Relaxed crystal structures

Lu2RuAl4Ge2 (I4/mmm), relaxed in r2SCAN:
{"group": "I4/mmm", "cell": {"a": 4.135, "c": 19.458}, "sites": [["Lu", "4e", 0, 0, 0.1844], ["Ru", "2a", 0, 0, 0], ["Al", "8g", 0, 0.5, 0.0691], ["Ge", "4e", 0, 0, 0.3323]]}

Sm2RhAl4Ge2 (I4/mmm), relaxed in r2SCAN:
{"group": "I4/mmm", "cell": {"a": 4.221, "c": 19.794}, "sites": [["Sm", "4e", 0, 0, 0.1843], ["Rh", "2a", 0, 0, 0], ["Al", "8g", 0, 0.5, 0.0674], ["Ge", "4e", 0, 0, 0.3383]]}

Er2OsAl4Si2 (I4/mmm), relaxed in r2SCAN:
{"group": "I4/mmm", "cell": {"a": 4.148, "c": 19.456}, "sites": [["Er", "4e", 0, 0, 0.1852], ["Os", "2a", 0, 0, 0], ["Al", "8g", 0, 0.5, 0.0696], ["Si", "4e", 0, 0, 0.3356]]}
